Relaxed point defects in IrKO2 (P63/mmc)

Each is one defect in a periodic cell, named by the atoms that it adds and removes. Nearby atoms may have rearranged, and its site needn't be the most stable one. Unless it was free, the lattice is the bulk crystal's, which may come from another functional.

O in place of one Ir atom (Ir17K18O37, charge -2, atomic moments summing to 0.9 μB), loosely relaxed in r2SCAN:
72
Lattice="9.8203 0 0 4.9102 8.5047 0 0 0 11.0988" pbc="T T T"
O 4.909 0.985 0.894
O 3.3 3.779 0.903
O 6.514 3.778 0.91
O 9.819 3.787 0.899
O 4.912 6.425 0.914
O 8.194 6.623 0.887
O 11.45 6.625 0.886
O 1.911 1.115 0.97
O 7.911 1.121 0.973
O 4.904 7.881 1.07
K 9.82 1.679 2.522
K 8.181 4.698 2.733
K 11.458 4.699 2.732
K 6.649 7.604 2.749
K 9.82 7.587 2.726
K 12.987 7.607 2.75
K 3.34 1.951 2.82
K 6.478 1.951 2.82
K 4.909 4.727 2.797
O 1.634 0.955 4.649
O 8.185 0.955 4.649
O 9.82 3.763 4.619
O 4.909 6.631 4.643
O 8.185 6.619 4.637
O 11.454 6.619 4.637
O 4.91 0.958 4.673
O 3.281 3.789 4.667
O 6.537 3.789 4.667
Ir 3.267 0.008 5.546
Ir 6.552 0.007 5.547
Ir 9.82 0.011 5.543
Ir 8.187 2.834 5.539
Ir 11.453 2.834 5.539
Ir 6.543 5.685 5.543
Ir 9.82 5.669 5.512
Ir 13.097 5.685 5.543
Ir 4.91 2.845 5.58
O 9.821 1.895 6.439
O 8.186 4.73 6.413
O 11.455 4.73 6.414
O 6.544 7.571 6.44
O 9.82 7.561 6.414
O 13.096 7.571 6.44
O 3.26 1.89 6.463
O 6.56 1.89 6.462
O 4.91 4.753 6.459
K 4.91 0.929 8.335
K 3.257 3.8 8.327
K 6.564 3.801 8.326
K 9.821 3.833 8.271
K 8.24 6.591 8.256
K 11.403 6.591 8.255
K 4.911 6.7 8.445
K 1.568 0.919 8.461
K 8.246 0.923 8.454
O 3.286 1.912 10.147
O 6.534 1.914 10.149
O 9.818 2.107 10.11
O 8.222 4.754 10.143
O 11.424 4.754 10.149
O 6.751 7.463 10.06
O 12.893 7.466 10.059
O 4.912 4.729 10.151
O 9.823 7.531 10.15
Ir 6.57 5.68 11.048
Ir 13.076 5.683 11.047
Ir 3.272 0.015 11.07
Ir 6.552 0.019 11.07
Ir 1.641 2.844 11.077
Ir 4.909 2.847 11.078
Ir 8.176 2.848 11.077
Ir 9.823 5.681 11.076

K in place of one O atom (Ir18K19O35, charge +1), loosely relaxed in r2SCAN:
72
Lattice="9.8203 0 0 4.9102 8.5047 0 0 0 11.0988" pbc="T T T"
Ir 4.91 2.837 0.013
Ir 3.279 5.662 0.014
Ir 6.539 5.661 0.017
Ir 9.819 5.676 0.021
Ir 8.192 8.495 0.018
Ir 11.449 8.495 0.01
O 1.638 0.941 0.881
O 4.911 0.936 0.899
O 8.178 0.938 0.882
O 3.267 3.771 0.893
O 6.549 3.772 0.897
O 9.821 3.775 0.882
O 4.909 6.612 0.899
O 8.184 6.612 0.906
O 11.455 6.614 0.901
K 3.288 1.898 2.749
K 9.82 1.884 2.7
K 11.476 4.726 2.749
K 6.536 1.899 2.754
K 4.912 4.722 2.753
K 8.166 4.722 2.751
K 6.538 7.541 2.752
K 13.101 7.54 2.754
K 9.822 7.557 2.774
O 1.645 0.937 4.561
O 8.178 0.937 4.57
O 4.912 0.953 4.627
O 9.822 3.783 4.558
O 8.173 6.605 4.619
O 11.469 6.607 4.625
O 3.302 3.793 4.657
O 6.527 3.795 4.661
O 4.916 6.588 4.664
Ir 11.388 2.789 5.43
Ir 9.819 0.107 5.464
Ir 4.915 2.835 5.544
Ir 8.274 2.776 5.456
Ir 3.281 5.668 5.542
Ir 6.54 5.663 5.532
Ir 9.82 5.663 5.494
Ir 8.181 8.501 5.497
Ir 11.46 8.502 5.504
O 3.239 1.882 6.392
O 6.588 1.881 6.398
O 8.204 4.689 6.383
O 11.437 4.693 6.389
O 6.53 7.59 6.386
O 9.819 7.554 6.422
O 13.111 7.593 6.397
O 4.913 4.723 6.455
K 9.895 1.964 7.784
K 4.934 1.003 8.277
K 3.271 3.774 8.304
K 6.555 3.771 8.302
K 4.91 6.62 8.302
K 8.103 6.576 8.271
K 11.533 6.606 8.275
K 2.161 0.631 8.408
K 7.746 0.687 8.414
K 9.815 4.427 8.406
O 3.299 1.891 10.219
O 6.524 1.894 10.219
O 9.815 1.88 10.224
O 4.911 4.72 10.205
O 8.164 4.738 10.226
O 11.475 4.74 10.22
O 6.55 7.53 10.226
O 13.091 7.531 10.221
O 9.817 7.552 10.184
Ir 1.639 2.832 11.082
Ir 8.178 2.832 11.089
Ir 4.909 8.494 11.092

K in place of one O atom (Ir18K19O35, charge -1, atomic moments summing to 2 μB), loosely relaxed in r2SCAN:
72
Lattice="9.8203 0 0 4.9102 8.5047 0 0 0 11.0988" pbc="T T T"
Ir 4.907 2.833 0.009
Ir 8.179 2.831 0.002
Ir 3.273 5.664 0.004
Ir 6.541 5.663 0.01
Ir 9.817 5.671 0.024
Ir 8.187 8.496 0.035
Ir 11.449 8.497 0.022
O 1.629 0.943 0.9
O 4.911 0.943 0.917
O 8.181 0.938 0.899
O 3.261 3.771 0.883
O 6.548 3.771 0.889
O 9.82 3.775 0.899
O 4.905 6.619 0.883
O 8.179 6.606 0.919
O 11.456 6.609 0.911
K 4.907 4.724 2.672
K 3.269 1.912 2.817
K 6.55 1.913 2.824
K 9.815 1.885 2.804
K 8.16 4.7 2.82
K 11.477 4.702 2.819
K 6.52 7.542 2.816
K 13.118 7.543 2.821
K 9.821 7.554 2.804
O 3.423 3.857 4.545
O 6.405 3.857 4.537
O 4.914 6.444 4.55
O 1.63 0.938 4.612
O 4.911 0.948 4.621
O 8.182 0.941 4.625
O 9.814 3.77 4.623
O 8.176 6.601 4.62
O 11.465 6.602 4.625
Ir 9.814 0.073 5.542
Ir 11.388 2.793 5.533
Ir 4.915 2.851 5.512
Ir 6.529 5.648 5.508
Ir 3.295 5.651 5.515
Ir 9.819 5.656 5.517
Ir 8.176 8.501 5.51
Ir 11.461 8.5 5.52
Ir 8.269 2.777 5.583
O 3.267 1.881 6.412
O 6.559 1.878 6.419
O 4.914 4.718 6.446
O 8.188 4.709 6.415
O 11.452 4.714 6.416
O 6.545 7.556 6.411
O 9.814 7.554 6.446
O 13.093 7.561 6.418
K 9.935 1.844 7.755
K 4.947 1.019 8.24
K 8.126 6.538 8.237
K 11.509 6.585 8.246
K 3.262 3.77 8.259
K 6.558 3.766 8.26
K 4.908 6.621 8.258
K 2.227 0.594 8.374
K 7.733 0.686 8.369
K 9.81 4.32 8.369
O 3.291 1.886 10.223
O 6.528 1.89 10.223
O 9.809 1.889 10.233
O 4.909 4.72 10.195
O 8.168 4.732 10.225
O 11.464 4.735 10.215
O 6.553 7.536 10.224
O 13.084 7.538 10.215
O 9.812 7.557 10.195
Ir 11.453 2.831 11.091
Ir 14.726 8.499 11.092

K in place of one O atom (Ir18K19O35, charge -3), loosely relaxed in r2SCAN:
72
Lattice="9.8203 0 0 4.9102 8.5047 0 0 0 11.0988" pbc="T T T"
Ir 6.566 0.002 0.022
Ir 9.823 5.673 0.039
Ir 8.195 8.492 0.026
Ir 14.715 8.484 0.002
O 1.621 0.93 0.894
O 8.182 0.938 0.933
O 4.965 0.973 0.929
O 6.553 3.748 0.889
O 3.277 3.768 0.864
O 9.806 3.753 0.891
O 4.897 6.616 0.904
O 8.146 6.591 0.911
O 11.522 6.64 0.935
K 4.893 4.681 2.588
K 3.265 1.896 2.786
K 6.585 1.911 2.838
K 9.822 1.879 2.822
K 8.153 4.698 2.794
K 11.477 4.708 2.776
K 6.505 7.543 2.809
K 9.823 7.557 2.758
K 13.151 7.571 2.846
O 4.905 6.318 4.423
O 3.43 3.86 4.505
O 6.334 3.884 4.466
O 1.638 0.924 4.644
O 4.916 0.944 4.61
O 9.814 3.803 4.62
O 8.182 6.615 4.595
O 11.466 6.618 4.603
O 8.212 0.951 4.679
Ir 6.568 0.008 5.525
Ir 4.91 2.849 5.495
Ir 11.408 2.818 5.497
Ir 3.298 5.657 5.481
Ir 6.52 5.654 5.469
Ir 9.822 5.682 5.511
Ir 8.185 8.5 5.519
Ir 8.256 2.843 5.588
Ir 9.852 0.079 5.68
O 3.269 1.879 6.421
O 6.55 1.896 6.42
O 4.907 4.719 6.417
O 11.448 4.74 6.42
O 8.186 4.771 6.426
O 6.578 7.529 6.427
O 13.099 7.543 6.421
O 9.826 7.56 6.463
K 9.903 2.038 7.731
K 6.551 3.77 8.246
K 7.793 0.702 8.348
K 4.928 0.995 8.273
K 3.255 3.766 8.256
K 4.907 6.614 8.251
K 8.106 6.6 8.297
K 11.539 6.619 8.272
K 2.103 0.64 8.39
K 9.806 4.457 8.405
O 4.897 4.706 10.141
O 3.309 1.894 10.2
O 6.529 1.886 10.182
O 9.789 1.85 10.218
O 8.117 4.71 10.207
O 11.494 4.748 10.209
O 6.505 7.504 10.214
O 13.089 7.533 10.196
O 9.85 7.563 10.198
Ir 1.632 2.823 11.071
Ir 4.921 2.832 11.085
Ir 8.17 2.816 11.085
Ir 6.516 5.644 11.096
Ir 3.288 5.666 11.095

K in place of one O atom (Ir18K19O35, charge -4, atomic moments summing to 2.9 μB), loosely relaxed in r2SCAN:
72
Lattice="9.8203 0 0 4.9102 8.5047 0 0 0 11.0988" pbc="T T T"
Ir 4.923 2.83 0.003
Ir 3.283 5.674 0.007
Ir 9.813 5.682 0.048
Ir 8.196 8.482 0.04
Ir 6.604 0.026 0.061
O 1.598 0.919 0.868
O 8.241 0.975 0.948
O 6.56 3.744 0.892
O 9.784 3.746 0.866
O 3.25 3.759 0.876
O 4.893 6.63 0.9
O 8.088 6.555 0.859
O 5.114 1.06 1.041
O 11.668 6.727 1.045
K 4.868 4.685 2.554
K 9.83 7.563 2.708
K 3.282 1.875 2.766
K 9.844 1.897 2.831
K 8.153 4.712 2.774
K 11.458 4.737 2.761
K 6.52 7.537 2.78
K 6.657 1.932 2.888
K 13.194 7.627 2.891
O 6.31 3.909 4.41
O 4.908 6.324 4.395
O 3.419 3.859 4.48
O 4.923 0.942 4.612
O 9.802 3.794 4.639
O 8.193 6.621 4.593
O 11.463 6.625 4.608
O 1.633 0.919 4.653
O 8.236 0.969 4.737
Ir 6.521 5.654 5.448
Ir 6.571 0.011 5.539
Ir 11.422 2.818 5.494
Ir 4.91 2.858 5.468
Ir 3.297 5.654 5.462
Ir 9.822 5.681 5.52
Ir 8.192 8.499 5.525
Ir 0.039 0.057 5.688
Ir 8.257 2.843 5.657
O 3.282 1.882 6.429
O 6.536 1.901 6.429
O 4.902 4.719 6.383
O 11.456 4.74 6.427
O 8.173 4.784 6.436
O 6.591 7.517 6.44
O 13.097 7.535 6.432
O 9.826 7.559 6.463
K 9.976 2.019 7.711
K 6.478 3.752 8.196
K 4.858 6.563 8.199
K 4.934 0.977 8.304
K 3.24 3.757 8.262
K 8.102 6.579 8.347
K 11.514 6.622 8.304
K 2.128 0.601 8.447
K 7.821 0.727 8.367
K 9.778 4.43 8.446
O 7.956 4.619 10.069
O 4.851 4.684 10.116
O 6.346 7.41 10.078
O 3.321 1.89 10.229
O 6.523 1.896 10.177
O 9.806 1.867 10.186
O 11.487 4.759 10.233
O 13.096 7.527 10.183
O 9.896 7.594 10.267
Ir 8.165 2.823 11.06
Ir 11.447 2.822 11.069
Ir 6.476 5.623 11.054
Ir 14.717 8.482 11.07

Ir in place of one O atom (Ir19K18O35, charge +1, atomic moments summing to 1.9 μB), loosely relaxed in r2SCAN:
72
Lattice="9.8203 0 0 4.9102 8.5047 0 0 0 11.0988" pbc="T T T"
Ir 4.912 2.84 0.013
Ir 3.278 5.668 0.011
Ir 6.545 5.669 0.009
Ir 9.822 5.676 0.007
Ir 8.19 8.503 0.006
Ir 11.453 8.502 0.008
O 1.637 0.946 0.882
O 4.91 0.939 0.895
O 8.187 0.947 0.883
O 3.269 3.777 0.894
O 6.555 3.777 0.893
O 9.821 3.779 0.883
O 4.912 6.625 0.89
O 8.189 6.617 0.894
O 11.453 6.617 0.895
K 3.284 1.885 2.729
K 6.532 1.881 2.723
K 9.827 1.893 2.735
K 4.916 4.733 2.673
K 8.187 4.737 2.729
K 11.459 4.732 2.732
K 6.561 7.555 2.726
K 13.079 7.552 2.723
K 9.819 7.557 2.756
O 3.346 3.819 4.528
O 6.489 3.811 4.545
O 4.91 6.55 4.55
O 1.644 0.939 4.628
O 4.909 0.933 4.632
O 8.173 0.939 4.629
O 9.819 3.786 4.627
O 8.191 6.618 4.632
O 11.448 6.617 4.633
Ir 4.911 2.842 5.489
Ir 1.707 2.873 5.508
Ir 8.117 2.868 5.504
Ir 3.282 5.664 5.49
Ir 6.537 5.663 5.485
Ir 9.82 5.673 5.531
Ir 4.908 8.43 5.5
Ir 8.188 8.501 5.531
Ir 11.448 8.499 5.531
O 3.304 1.909 6.412
O 6.518 1.905 6.416
O 4.911 4.725 6.391
O 8.155 4.729 6.407
O 11.488 4.737 6.411
O 6.537 7.532 6.408
O 13.095 7.529 6.414
O 9.82 7.559 6.434
Ir 9.818 1.886 6.746
K 4.91 0.96 8.321
K 3.276 3.781 8.326
K 6.549 3.777 8.328
K 4.91 6.618 8.329
K 8.169 6.608 8.316
K 11.472 6.608 8.32
K 1.861 0.823 8.484
K 7.953 0.814 8.485
K 9.825 4.036 8.484
O 3.296 1.901 10.224
O 6.528 1.9 10.224
O 9.823 1.893 10.19
O 4.912 4.726 10.209
O 8.169 4.739 10.221
O 11.477 4.739 10.224
O 6.552 7.54 10.22
O 13.093 7.538 10.223
O 9.822 7.56 10.197
Ir 0.002 0.001 11.089
Ir 1.639 2.836 11.093
Ir 8.185 2.836 11.091

Ir in place of one K atom (Ir19K17O36, charge +2), loosely relaxed in r2SCAN:
72
Lattice="9.8203 0 0 4.9102 8.5047 0 0 0 11.0988" pbc="T T T"
Ir 4.906 2.843 0.014
Ir 3.278 5.662 0.01
Ir 6.535 5.662 0.01
Ir 9.815 0.002 0.086
Ir 8.186 2.83 0.097
Ir 11.44 2.827 0.119
O 4.909 0.91 0.82
O 8.213 6.629 0.817
O 11.425 6.629 0.815
O 1.753 0.869 0.871
O 8.073 0.878 0.87
O 3.28 3.785 0.931
O 6.535 3.783 0.924
O 9.816 3.928 0.866
O 4.906 6.604 0.918
Ir 9.861 1.904 2.098
K 3.274 1.889 2.818
K 6.566 1.886 2.811
K 4.911 4.725 2.816
K 8.19 4.709 2.819
K 11.455 4.718 2.82
K 6.54 7.565 2.818
K 9.823 7.558 2.764
K 13.102 7.573 2.811
O 4.913 0.945 4.646
O 8.186 6.616 4.643
O 11.459 6.618 4.647
O 1.613 0.965 4.657
O 8.209 0.958 4.652
O 9.826 3.746 4.65
O 3.276 3.779 4.665
O 6.546 3.779 4.661
O 4.91 6.614 4.659
Ir 3.272 0.003 5.525
Ir 6.55 0.002 5.532
Ir 9.82 0.005 5.537
Ir 1.635 2.833 5.542
Ir 4.912 2.834 5.546
Ir 8.188 2.831 5.536
Ir 3.274 5.671 5.545
Ir 6.549 5.67 5.544
Ir 9.822 5.666 5.527
O 3.272 1.884 6.431
O 6.55 1.886 6.431
O 9.82 1.892 6.437
O 4.912 4.726 6.434
O 8.191 4.72 6.424
O 11.452 4.722 6.427
O 6.548 7.566 6.424
O 9.817 7.561 6.431
O 13.095 7.565 6.429
K 1.63 0.945 8.293
K 8.189 0.948 8.296
K 4.91 0.976 8.287
K 3.291 3.791 8.273
K 6.533 3.79 8.276
K 9.818 3.774 8.293
K 4.912 6.599 8.277
K 8.158 6.601 8.279
K 11.48 6.603 8.282
O 9.821 7.563 10.075
O 3.212 1.962 10.246
O 6.59 1.957 10.233
O 11.491 4.634 10.242
O 4.907 4.721 10.238
O 8.145 4.652 10.232
O 6.471 7.562 10.229
O 13.169 7.562 10.225
O 9.818 1.891 10.285
Ir 9.816 5.699 11.013
Ir 8.207 8.486 11.018
Ir 11.436 8.493 11.019

Ir in place of one K atom (Ir19K17O36, charge +1, atomic moments summing to 1 μB), relaxed in r2SCAN:
72
Lattice="9.8203 0 0 4.9102 8.5047 0 0 0 11.0988" pbc="T T T"
Ir 6.528 5.659 0.002
Ir 11.429 2.818 0.088
Ir 9.795 5.656 0.058
Ir 8.159 8.489 0.057
O 8.118 0.907 0.811
O 4.933 0.937 0.869
O 3.284 3.785 0.903
O 6.516 3.751 0.863
O 4.871 6.602 0.863
O 8.157 6.6 0.934
O 11.462 6.639 0.87
O 1.439 1.002 1.068
O 9.772 3.572 1.075
Ir 10.429 2.241 2.718
K 3.505 1.934 2.784
K 6.692 1.885 2.759
K 4.93 4.736 2.769
K 8.154 4.689 2.769
K 11.612 4.903 2.784
K 6.504 7.551 2.77
K 9.846 7.574 2.763
K 13.164 7.686 2.759
O 1.468 1.081 4.42
O 9.854 3.562 4.418
O 6.53 3.767 4.643
O 4.892 6.605 4.643
O 8.174 6.609 4.577
O 4.962 0.948 4.659
O 8.137 0.917 4.684
O 3.29 3.788 4.661
O 11.486 6.657 4.659
Ir 3.277 0.001 5.467
Ir 9.794 0.009 5.499
Ir 1.639 2.835 5.527
Ir 8.179 2.805 5.498
Ir 6.549 5.67 5.512
Ir 9.823 5.672 5.467
Ir 6.548 0 5.59
Ir 4.917 2.837 5.559
Ir 3.279 5.674 5.558
O 3.261 1.866 6.421
O 9.815 1.886 6.403
O 4.922 4.731 6.44
O 8.216 4.719 6.359
O 11.43 4.727 6.421
O 9.743 7.514 6.394
O 6.559 7.589 6.359
O 6.559 1.915 6.472
O 13.121 7.557 6.472
K 1.613 0.928 8.299
K 4.876 0.932 8.313
K 8.192 0.948 8.309
K 3.26 3.773 8.3
K 6.563 3.796 8.303
K 9.795 3.768 8.299
K 4.931 6.62 8.303
K 8.127 6.582 8.3
K 11.429 6.592 8.311
O 6.522 1.898 10.143
O 13.087 7.534 10.143
O 9.828 1.894 10.231
O 4.898 4.718 10.183
O 8.192 4.715 10.244
O 9.724 7.503 10.224
O 6.543 7.57 10.242
O 3.199 1.883 10.253
O 11.412 4.664 10.256
Ir 11.429 8.489 11.029
Ir 4.891 2.827 11.072
Ir 8.151 2.797 11.092
Ir 13.078 5.656 11.073
Ir 14.682 8.494 11.091

One K vacancy (Ir38K37O76, charge -1), relaxed in r2SCAN:
151
Lattice="-3.2734 -5.6698 11.0988 -8.1836 -2.8349 -11.0988 1.6367 -14.1744 0" pbc="T T T"
O -6.548 -13.247 -10.251
O -8.185 -4.713 -10.214
K -4.985 -12.408 -8.325
K -6.55 -9.47 -8.324
K -8.185 -6.585 -8.325
K -6.617 -3.653 -8.325
O -8.182 -10.407 -6.452
O -4.914 -10.406 -6.453
O -6.549 -7.558 -6.457
O -4.92 -4.716 -6.452
O -8.168 -16.054 -6.399
O -4.925 -16.054 -6.398
O -6.547 -13.246 -6.398
O -8.183 -4.712 -6.436
Ir -3.276 -11.341 -5.551
Ir -8.183 -8.507 -5.559
Ir -4.912 -8.506 -5.56
Ir -6.547 -17.002 -5.516
Ir -8.178 -14.176 -5.516
Ir -4.916 -14.176 -5.515
Ir -6.547 -11.344 -5.539
Ir -6.547 -5.666 -5.55
Ir -4.915 -2.831 -5.539
O -6.546 -9.44 -4.654
O -3.272 -9.445 -4.66
O -8.183 -6.618 -4.656
O -4.907 -6.616 -4.658
O -3.266 -3.785 -4.652
O -8.193 -17.962 -4.636
O -6.547 -15.118 -4.61
O -3.261 -15.123 -4.633
O -8.187 -12.27 -4.633
O -4.907 -12.269 -4.633
O -6.537 -3.788 -4.632
K -6.549 -18.897 -2.774
K -8.188 -16.059 -2.769
K -4.911 -16.065 -2.766
K -9.818 -13.226 -2.773
K -6.547 -13.224 -2.765
K -3.279 -13.232 -2.774
K -8.177 -10.39 -2.775
K -4.908 -10.39 -2.773
K -1.638 -10.396 -2.778
K -9.818 -7.559 -2.783
K -6.543 -7.559 -2.778
K -3.272 -7.559 -2.777
K -4.908 -4.727 -2.771
K -1.635 -4.725 -2.774
K -3.275 -1.894 -2.773
O -4.907 -17.952 -0.894
O -8.181 -17.94 -0.914
O -9.82 -15.11 -0.894
O -6.546 -15.115 -0.885
O -3.281 -15.122 -0.893
O -8.181 -12.286 -0.888
O -4.914 -12.284 -0.888
O -1.65 -12.288 -0.917
O -9.81 -9.459 -0.917
O -6.54 -9.454 -0.896
O -3.277 -9.447 -0.898
O -0.004 -9.436 -0.917
O -8.171 -6.619 -0.917
O -4.908 -6.615 -0.895
O -1.638 -6.612 -0.896
O -3.275 -3.781 -0.894
O -1.647 -0.954 -0.917
Ir -8.189 -19.847 -0.034
Ir -9.821 -17.014 -0.01
Ir -6.55 -17.011 0.003
Ir -3.272 -17.007 0.009
Ir -8.185 -14.176 0.013
Ir -4.907 -14.173 0.013
Ir -1.632 -14.171 -0.01
Ir -9.821 -11.336 0
Ir -6.549 -11.336 0.012
Ir -3.27 -11.34 0
Ir 0.005 -11.342 -0.035
Ir -8.189 -8.502 -0.011
Ir -4.913 -8.503 0.007
Ir -1.635 -8.506 -0.002
Ir -6.55 -5.671 -0.001
Ir -3.274 -5.669 0.007
Ir 0 -5.672 0.007
Ir -1.637 -2.831 -0.001
O 0.015 -13.22 0.847
O -9.836 -7.551 0.847
O -6.557 -18.906 0.886
O -8.187 -16.076 0.905
O -4.909 -16.066 0.909
O -1.627 -16.056 0.902
O -9.824 -13.228 0.908
O -6.547 -13.228 0.913
O -3.261 -13.223 0.903
O -8.194 -10.385 0.903
O -4.909 -10.391 0.907
O -1.627 -10.399 0.885
O -6.559 -7.556 0.901
O -3.274 -7.56 0.905
O 0 -7.571 0.902
O -4.911 -4.724 0.906
O -1.637 -4.724 0.905
K -6.691 -20.791 2.774
K -4.935 -17.969 2.774
K -6.56 -15.138 2.775
K -3.254 -15.109 2.773
K 0.07 -14.993 2.774
K -8.196 -12.264 2.775
K -4.888 -12.285 2.774
K -1.492 -12.286 2.774
K 0.073 -9.573 2.774
K -3.249 -9.464 2.774
K -6.565 -9.438 2.774
K -4.931 -6.617 2.773
K -1.626 -6.632 2.773
K -3.265 -3.761 2.773
O -3.275 -18.899 4.641
O -4.911 -16.065 4.64
O -1.627 -16.055 4.644
O -6.548 -13.228 4.638
O -3.263 -13.224 4.645
O -4.91 -10.393 4.642
O -6.559 -7.556 4.646
O -3.274 -7.562 4.642
O -1.636 -4.725 4.641
O -6.558 -18.904 4.663
O -1.627 -10.4 4.663
Ir -4.914 -19.845 5.548
Ir -3.272 -17.007 5.538
Ir 0 -17.005 5.547
Ir -4.908 -14.173 5.538
Ir -6.549 -11.337 5.539
Ir -3.271 -11.34 5.549
Ir -4.913 -8.504 5.541
Ir -1.635 -8.506 5.549
Ir -3.274 -5.67 5.539
Ir -1.632 -14.171 5.558
O -4.907 -17.951 6.442
O -1.639 -17.955 6.437
O -3.282 -15.122 6.442
O -4.914 -12.284 6.44
O -3.277 -9.447 6.445
O -4.909 -6.616 6.441
O -1.637 -6.613 6.441
O -1.65 -12.287 6.464
K -3.278 -18.902 8.315
K -1.642 -16.062 8.318
K -3.276 -13.227 8.322
K -3.272 -7.558 8.321
O -1.637 -17.954 10.159
O -3.274 -9.453 10.202
Ir -3.274 -5.663 11.064
